Relaxed crystal structures

AgIrS2 (P21/m), relaxed in r2SCANh:
{"group": "P2_1/m", "cell": {"a": 6.18, "b": 3.568, "c": 7.377, "beta": 106.13}, "sites": [["Ag", "2e", 0.2458, 0.25, 0.0002], ["Ir", "2e", 0.75, 0.25, 0.4995], ["S", "2e", 0.1375, 0.25, 0.6647], ["S", "2e", 0.3616, 0.25, 0.3356]]}

Ag12GaIr11S24 (P-3m1), relaxed in r2SCANh:
{"group": "P-3m1", "cell": {"a": 7.138, "c": 21.316}, "sites": [["Ga", "1a", 0, 0, 0], ["Ir", "3e", 0.5, 0, 0], ["Ir", "2d", "1/3", "2/3", 0.3345], ["Ir", "6i", 0.8331, 0.1669, 0.3335], ["Ag", "6i", 0.1794, 0.8206, 0.1679], ["Ag", "2d", "1/3", "2/3", 0.8331], ["Ag", "1b", 0, 0, 0.5], ["Ag", "3f", 0.5, 0, 0.5], ["S", "6i", 0.1716, 0.8284, 0.0567], ["S", "2d", "1/3", "2/3", 0.9449], ["S", "6i", 0.1676, 0.8324, 0.2792], ["S", "2d", "1/3", "2/3", 0.7213], ["S", "2c", 0, 0, 0.3883], ["S", "6i", 0.5005, 0.4995, 0.3885]]}

Ag12Ir11SbS24 (P-3m1), relaxed in r2SCANh:
{"group": "P-3m1", "cell": {"a": 7.176, "c": 21.437}, "sites": [["Sb", "1a", 0, 0, 0], ["Ir", "3e", 0.5, 0, 0], ["Ir", "2d", "1/3", "2/3", 0.3366], ["Ir", "6i", 0.833, 0.167, 0.3348], ["Ag", "6i", 0.1933, 0.8067, 0.1717], ["Ag", "2d", "1/3", "2/3", 0.8322], ["Ag", "1b", 0, 0, 0.5], ["Ag", "3f", 0.5, 0, 0.5], ["S", "6i", 0.1816, 0.8184, 0.0611], ["S", "2d", "1/3", "2/3", 0.9448], ["S", "6i", 0.1682, 0.8318, 0.2816], ["S", "2d", "1/3", "2/3", 0.72], ["S", "2c", 0, 0, 0.3888], ["S", "6i", 0.501, 0.499, 0.3893]]}

Ag12Ir11AsS24 (P-3m1), relaxed in r2SCANh:
{"group": "P-3m1", "cell": {"a": 7.142, "c": 21.394}, "sites": [["As", "1a", 0, 0, 0], ["Ir", "3e", 0.5, 0, 0], ["Ir", "2d", "1/3", "2/3", 0.3357], ["Ir", "6i", 0.8331, 0.1669, 0.3341], ["Ag", "6i", 0.19, 0.81, 0.1697], ["Ag", "2d", "1/3", "2/3", 0.8327], ["Ag", "1b", 0, 0, 0.5], ["Ag", "3f", 0.5, 0, 0.5], ["S", "6i", 0.1757, 0.8243, 0.0589], ["S", "2d", "1/3", "2/3", 0.9448], ["S", "6i", 0.1681, 0.8319, 0.2803], ["S", "2d", "1/3", "2/3", 0.7208], ["S", "2c", 0, 0, 0.3886], ["S", "6i", 0.5009, 0.4991, 0.389]]}

Ag15Pd2Ir15S32 (R-3m), relaxed in r2SCANh:
{"group": "R-3m", "cell": {"a": 14.239, "c": 21.276}, "sites": [["Pd", "3a", 0, 0, 0], ["Pd", "3b", 0, 0, 0.5], ["Ir", "18f", 0.25, 0, 0], ["Ir", "9e", 0.5, 0, 0], ["Ir", "18h", 0.2503, 0.7497, -0.0002], ["Ag", "18g", 0.2272, 0, 0.5], ["Ag", "9d", 0.5, 0, 0.5], ["Ag", "18h", 0.253, 0.747, 0.4996], ["S", "6c", 0, 0, 0.3908], ["S", "36i", 0.2492, 0.0002, 0.3882], ["S", "18h", 0.4999, 0.5001, 0.3886], ["S", "18h", 0.2502, 0.7498, 0.3882], ["S", "18h", 0.7509, 0.2491, 0.3889]]}

Ag15Au2Ir15S32 (C2/m), relaxed in r2SCANh:
{"group": "C2/m", "cell": {"a": 24.906, "b": 14.259, "c": 10.829, "beta": 139.13}, "sites": [["Au", "2a", 0, 0, 0], ["Au", "2d", 0, 0.5, 0.5], ["Ir", "4g", 0, 0.249, 0], ["Ir", "2b", 0, 0.5, 0], ["Ir", "8j", 0.1284, 0.1247, 0.0036], ["Ir", "8j", 0.1238, 0.3747, -0.0028], ["Ir", "4i", 0.2524, 0, 0.004], ["Ir", "4e", 0.25, 0.25, 0], ["Ag", "2c", 0, 0, 0.5], ["Ag", "4h", 0, 0.253, 0.5], ["Ag", "8j", 0.1228, 0.1236, 0.4998], ["Ag", "8j", 0.1259, 0.3777, 0.4989], ["Ag", "4i", 0.2746, 0, 0.5166], ["Ag", "4f", 0.25, 0.25, 0.5], ["S", "4i", 0.8845, 0, 0.162], ["S", "8j", 0.8874, 0.2501, 0.1656], ["S", "4i", 0.8899, 0.5, 0.1699], ["S", "8j", 0.0082, 0.1247, 0.1619], ["S", "8j", 0.0123, 0.3738, 0.1632], ["S", "4i", 0.1593, 0, 0.1917], ["S", "8j", 0.1377, 0.2499, 0.1645], ["S", "4i", 0.1349, 0.5, 0.1581], ["S", "8j", 0.2639, 0.1259, 0.1653], ["S", "8j", 0.2614, 0.3751, 0.163]]}

Ag15Pd2Ir15S32 (P2/m), relaxed in r2SCAN:
{"group": "P2/m", "cell": {"a": 24.675, "b": 7.132, "c": 10.879, "beta": 139.23}, "sites": [["Pd", "1a", 0, 0, 0], ["Pd", "1g", 0.5, 0, 0.5], ["Ir", "1b", 0, 0.5, 0], ["Ir", "4o", 0.1261, 0.2496, 0.0026], ["Ir", "2m", 0.2496, 0, -0.0024], ["Ir", "2n", 0.2505, 0.5, 0.0003], ["Ir", "4o", 0.3753, 0.2497, 0.0008], ["Ir", "1d", 0.5, 0, 0], ["Ir", "1e", 0.5, 0.5, 0], ["Ag", "1c", 0, 0, 0.5], ["Ag", "1f", 0, 0.5, 0.5], ["Ag", "4o", 0.1284, 0.2542, 0.5014], ["Ag", "2m", 0.2459, 0, 0.5032], ["Ag", "2n", 0.2457, 0.5, 0.5024], ["Ag", "4o", 0.3932, 0.2161, 0.5009], ["Ag", "1h", 0.5, 0.5, 0.5], ["S", "2m", 0.8884, 0, 0.1651], ["S", "2n", 0.8878, 0.5, 0.1629], ["S", "4o", 0.0132, 0.2543, 0.1665], ["S", "2m", 0.1407, 0, 0.1692], ["S", "2n", 0.1394, 0.5, 0.1684], ["S", "4o", 0.2651, 0.2479, 0.1666], ["S", "2m", 0.3912, 0, 0.1733], ["S", "2n", 0.3887, 0.5, 0.1651], ["S", "4o", 0.5134, 0.2488, 0.1665], ["S", "2m", 0.6383, 0, 0.1633], ["S", "2n", 0.6385, 0.5, 0.1644], ["S", "4o", 0.763, 0.2506, 0.1648]]}

Ag15Pt2Ir15S32 (P2/m), relaxed in r2SCAN:
{"group": "P2/m", "cell": {"a": 24.693, "b": 7.137, "c": 10.874, "beta": 139.31}, "sites": [["Pt", "1a", 0, 0, 0], ["Pt", "1g", 0.5, 0, 0.5], ["Ir", "1b", 0, 0.5, 0], ["Ir", "4o", 0.1263, 0.2498, 0.0029], ["Ir", "2m", 0.2505, 0, 0.0003], ["Ir", "2n", 0.25, 0.5, -0.0009], ["Ir", "4o", 0.376, 0.2495, 0.0027], ["Ir", "1d", 0.5, 0, 0], ["Ir", "1e", 0.5, 0.5, 0], ["Ag", "1c", 0, 0, 0.5], ["Ag", "1f", 0, 0.5, 0.5], ["Ag", "4o", 0.1301, 0.2388, 0.5016], ["Ag", "2m", 0.2437, 0, 0.5041], ["Ag", "2n", 0.2459, 0.5, 0.5031], ["Ag", "4o", 0.3968, 0.2154, 0.5009], ["Ag", "1h", 0.5, 0.5, 0.5], ["S", "2m", 0.8878, 0, 0.1641], ["S", "2n", 0.8879, 0.5, 0.1632], ["S", "4o", 0.013, 0.2521, 0.1654], ["S", "2m", 0.1403, 0, 0.1689], ["S", "2n", 0.1394, 0.5, 0.1685], ["S", "4o", 0.2654, 0.2493, 0.1674], ["S", "2m", 0.3923, 0, 0.1762], ["S", "2n", 0.3885, 0.5, 0.1651], ["S", "4o", 0.514, 0.249, 0.1676], ["S", "2m", 0.638, 0, 0.1618], ["S", "2n", 0.6383, 0.5, 0.1633], ["S", "4o", 0.7625, 0.2489, 0.164]]}

Ag15Pd2Ir15S32 (Pm), relaxed in r2SCANh:
{"group": "Pm", "cell": {"a": 12.336, "b": 14.237, "c": 7.383, "beta": 106.16}, "sites": [["Pd", "1a", 0.0004, 0, -0.0011], ["Pd", "1b", 0.2458, 0.5, 0.5008], ["Ir", "1a", 0.5, 0, -0.0008], ["Ir", "2c", 0.2502, 0.1255, 0.0013], ["Ir", "2c", 0.7503, 0.1252, 0], ["Ir", "2c", 0.0005, 0.2506, -0.0024], ["Ir", "2c", 0.5, 0.2506, 0.0005], ["Ir", "2c", 0.2501, 0.376, 0.0022], ["Ir", "2c", 0.7503, 0.3754, 0.0008], ["Ir", "1b", 0.0006, 0.5, -0.0035], ["Ir", "1b", 0.4992, 0.5, -0.0005], ["Ag", "1a", 0.2442, 0, 0.5016], ["Ag", "1a", 0.7487, 0, 0.4982], ["Ag", "2c", 0.0036, 0.1166, 0.4991], ["Ag", "2c", 0.5038, 0.1245, 0.4999], ["Ag", "2c", 0.249, 0.2733, 0.5014], ["Ag", "2c", 0.7448, 0.2484, 0.4995], ["Ag", "2c", 0.0339, 0.3896, 0.4985], ["Ag", "2c", 0.4884, 0.3826, 0.5006], ["Ag", "1b", 0.743, 0.5, 0.5], ["S", "1a", 0.196, 0, 0.1672], ["S", "1a", 0.6938, 0, 0.1641], ["S", "2c", 0.944, 0.1264, 0.165], ["S", "2c", 0.4443, 0.1251, 0.1647], ["S", "2c", 0.1941, 0.2515, 0.1664], ["S", "2c", 0.6941, 0.2497, 0.1649], ["S", "2c", 0.9463, 0.3757, 0.1631], ["S", "2c", 0.4438, 0.3757, 0.1655], ["S", "1b", 0.1941, 0.5, 0.1729], ["S", "1b", 0.6937, 0.5, 0.1655], ["S", "1a", 0.3055, 0, 0.8359], ["S", "1a", 0.8038, 0, 0.8325], ["S", "2c", 0.0576, 0.1261, 0.8332], ["S", "2c", 0.5565, 0.1253, 0.8352], ["S", "2c", 0.3057, 0.2515, 0.8366], ["S", "2c", 0.8054, 0.2504, 0.8341], ["S", "2c", 0.0579, 0.3754, 0.8333], ["S", "2c", 0.5557, 0.3755, 0.836], ["S", "1b", 0.3035, 0.5, 0.8286], ["S", "1b", 0.8049, 0.5, 0.8344]]}

Ag15Pd2Ir15S32 (P2), relaxed in r2SCANh:
{"group": "P2", "cell": {"a": 12.339, "b": 14.248, "c": 7.378, "beta": 106.24}, "sites": [["Pd", "1a", 0, 0.0012, 0], ["Pd", "1b", 0, 0.1201, 0.5], ["Ir", "1a", 0, 0.2487, 0], ["Ir", "1a", 0, 0.4996, 0], ["Ir", "1a", 0, 0.7504, 0], ["Ir", "1c", 0.5, 0.0004, 0], ["Ir", "1c", 0.5, 0.2497, 0], ["Ir", "1c", 0.5, 0.4999, 0], ["Ir", "1c", 0.5, 0.7503, 0], ["Ir", "2e", 0.2492, 0.1247, 0.0014], ["Ir", "2e", 0.2498, 0.3745, 0.0013], ["Ir", "2e", 0.2498, 0.625, 0.0004], ["Ir", "2e", 0.2496, 0.8756, 0.0016], ["Ag", "1b", 0, 0.3632, 0.5], ["Ag", "1b", 0, 0.623, 0.5], ["Ag", "1b", 0, 0.9138, 0.5], ["Ag", "1d", 0.5, 0.1267, 0.5], ["Ag", "1d", 0.5, 0.3759, 0.5], ["Ag", "1d", 0.5, 0.6258, 0.5], ["Ag", "1d", 0.5, 0.8717, 0.5], ["Ag", "2e", 0.221, 0.0159, 0.502], ["Ag", "2e", 0.2364, 0.243, 0.5015], ["Ag", "2e", 0.2499, 0.5013, 0.5005], ["Ag", "2e", 0.2522, 0.7472, 0.501], ["S", "2e", 0.9447, 0.1259, 0.1745], ["S", "2e", 0.9445, 0.3736, 0.1642], ["S", "2e", 0.9446, 0.625, 0.1643], ["S", "2e", 0.9438, 0.8751, 0.1672], ["S", "2e", 0.444, 0.1251, 0.1652], ["S", "2e", 0.4443, 0.3749, 0.165], ["S", "2e", 0.4442, 0.6251, 0.1647], ["S", "2e", 0.444, 0.8751, 0.165], ["S", "2e", 0.1945, 0.0009, 0.1682], ["S", "2e", 0.1933, 0.2495, 0.1664], ["S", "2e", 0.1942, 0.5, 0.1652], ["S", "2e", 0.1943, 0.7499, 0.1658], ["S", "2e", 0.6954, 0.0008, 0.164], ["S", "2e", 0.695, 0.2492, 0.1631], ["S", "2e", 0.6945, 0.4997, 0.1642], ["S", "2e", 0.6944, 0.7505, 0.1637]]}
